Relaxed structures: P42/mnm MoO2(100) on P63/mmc MoS2(0001)

2 cells of MoO2(100) on 3 of MoS2(0001), with [01-1] along [1-100]; the film is strained by +1.6% and −3.0% in the plane and +0.9% along its normal. The learned potential PET-MAD placed the film on the substrate, for up to three pairs of terminations. DFT then relaxed up to 6 Å on each side of the interface, with the rest of the substrate held and the rest of the film rigid, and the same atoms of each slab alone.

The interface (22 Mo, 20 O and 24 S atoms), relaxed in r2SCAN+rVV10:
66
Lattice="0 5.4989 0 -4.7622 -2.7494 0 0 0 50.4" pbc="T T F"
S -3.176 -1.832 6.789
S -1.589 0.918 6.789
S -0.001 3.667 6.789
Mo -1.59 -0.916 8.345
Mo -3.177 1.833 8.345
Mo -0.002 1.833 8.345
S -3.177 -1.831 9.901
S -1.589 0.918 9.901
S -0.002 3.668 9.901
S -1.587 -0.916 12.95
S -3.175 1.833 12.95
S 0 1.833 12.95
Mo -3.175 -1.833 14.506
Mo -1.587 0.916 14.506
Mo 0 3.666 14.506
S -1.587 -0.916 16.062
S -3.175 1.833 16.062
S 0 1.833 16.062
S -3.175 -1.833 19.152
S -1.587 0.916 19.152
S 0 3.666 19.152
Mo -1.587 -0.916 20.707
Mo -3.175 1.833 20.707
Mo 0 1.833 20.707
S -3.175 -1.833 22.263
S -1.587 0.916 22.263
S 0 3.666 22.263
S -4.727 -0.893 25.366
S -1.548 -0.892 25.368
S -3.139 1.855 25.366
Mo -3.136 -1.809 26.917
Mo -4.724 0.941 26.923
Mo -1.552 0.94 26.923
S -4.722 -0.898 28.466
S -1.55 -0.893 28.486
S -3.14 1.863 28.474
O -3.792 0.353 31.205
O -1.457 1.703 31.206
Mo -2.456 0.738 32.536
Mo -0.025 2.025 32.468
O -0.64 0.252 33.146
O -2.944 -1.075 33.151
O -0.627 3.073 33.839
O -3.095 1.847 33.899
Mo -2.302 3.522 34.891
Mo -0.178 4.748 34.892
O -4.151 -1.821 35.797
O -1.827 -0.351 35.898
O -4.207 0.969 36.332
O -1.776 2.37 36.332
Mo -2.447 0.73 37.36
Mo -0.066 2.105 37.36
O -3.123 -0.861 38.437
O -0.742 0.514 38.437
O -3.116 1.88 38.811
O -0.734 3.255 38.811
Mo -2.458 3.495 39.81
Mo -0.076 4.87 39.81
O -4.174 -1.785 40.945
O -1.793 -0.41 40.945
O -4.211 1.024 41.402
O -1.83 2.398 41.402
Mo -2.444 0.718 42.265
Mo -0.063 2.093 42.265
O -3.54 -0.139 43.579
O -1.159 1.235 43.579

The strained slab of P42/mnm MoO2(100) alone (10 Mo and 20 O atoms), relaxed in r2SCAN+rVV10:
30
Lattice="0 5.4989 0 -4.7622 -2.7494 0 0 0 25.6" pbc="T T F"
O -3.725 0.351 6.68
O -1.388 1.705 6.682
Mo -4.727 -0.716 7.944
Mo -2.396 0.748 8.011
O -2.886 -1.059 8.642
O -0.585 0.268 8.637
O -0.567 3.083 9.316
O -3.037 1.857 9.377
Mo -2.242 3.528 10.37
Mo -0.118 4.755 10.372
O -4.092 -1.813 11.278
O -1.767 -0.346 11.379
O -4.145 0.969 11.808
O -1.715 2.372 11.81
Mo -2.388 0.734 12.841
Mo -0.007 2.109 12.841
O -3.063 -0.857 13.918
O -0.682 0.517 13.918
O -3.056 1.884 14.292
O -0.675 3.259 14.292
Mo -2.398 3.499 15.291
Mo -0.017 4.874 15.291
O -4.115 -1.781 16.425
O -1.734 -0.407 16.425
O -4.152 1.028 16.883
O -1.77 2.402 16.883
Mo -2.385 0.722 17.746
Mo -0.004 2.097 17.746
O -3.481 -0.136 19.059
O -1.099 1.239 19.059
